Relaxed structures from a DFT study of gaseous Sn(iPr)(NMe2); name: (dimethylamido)(isopropyl)tin

They can include metastable forms and fragments. An ion may have rearranged or come apart. Learned potentials proposed many of the starting structures.

The neutral form of Sn(iPr)(NMe2) (5 C, 13 H, 1 N and 1 Sn atoms, singlet), relaxed in ωB97X-D3(BJ):
20
pbc="F F F"
Sn -0.572 -0.223 1.46
C 0.055 2.766 1.094
C 0.04 1.498 0.234
C -0.928 1.637 -0.948
H -0.935 2.962 1.543
H 0.778 2.696 1.925
H 0.322 3.66 0.501
H 1.059 1.321 -0.152
H -1.971 1.757 -0.603
H -0.905 0.757 -1.612
H -0.696 2.525 -1.565
C -0.084 -3.083 0.621
N 0.142 -1.693 0.268
C 0.879 -1.567 -0.973
H 0.87 -3.631 0.748
H -0.644 -3.157 1.567
H -0.665 -3.613 -0.159
H 1.075 -0.514 -1.212
H 0.323 -2.012 -1.822
H 1.855 -2.088 -0.915

The cation of Sn(iPr)(NMe2) (5 C, 13 H, 1 N and 1 Sn atoms, charge +1, doublet), relaxed in ωB97X-D3(BJ):
20
pbc="F F F"
Sn -0.551 -0.317 1.373
C 0.038 2.84 1.147
C 0.038 1.695 0.175
C -0.958 1.708 -0.954
H -0.971 3.062 1.529
H 0.724 2.684 1.992
H 0.387 3.742 0.609
H 1.04 1.316 -0.088
H -1.978 1.932 -0.606
H -0.966 0.777 -1.541
H -0.67 2.521 -1.648
C -0.064 -3.152 0.638
N 0.151 -1.76 0.232
C 0.887 -1.641 -1.022
H 0.9 -3.668 0.779
H -0.621 -3.204 1.588
H -0.643 -3.695 -0.128
H 1.057 -0.588 -1.287
H 0.33 -2.119 -1.845
H 1.87 -2.135 -0.941

The anion of Sn(iPr)(NMe2) (5 C, 13 H, 1 N and 1 Sn atoms, charge -1, doublet), relaxed in ωB97X-D3(BJ):
20
pbc="F F F"
Sn -0.075 -0.223 1.647
C 0.085 2.833 1.057
C 0.101 1.532 0.254
C -1.004 1.523 -0.803
H -0.858 2.934 1.628
H 0.909 2.87 1.791
H 0.17 3.735 0.413
H 1.081 1.453 -0.254
H -1.999 1.596 -0.326
H -1.002 0.585 -1.383
H -0.919 2.373 -1.517
C -0.27 -3.022 0.446
N -0.037 -1.657 0.055
C 0.992 -1.585 -0.948
H 0.638 -3.536 0.851
H -1.046 -3.071 1.229
H -0.624 -3.644 -0.41
H 1.161 -0.543 -1.262
H 0.719 -2.165 -1.861
H 1.978 -1.988 -0.606
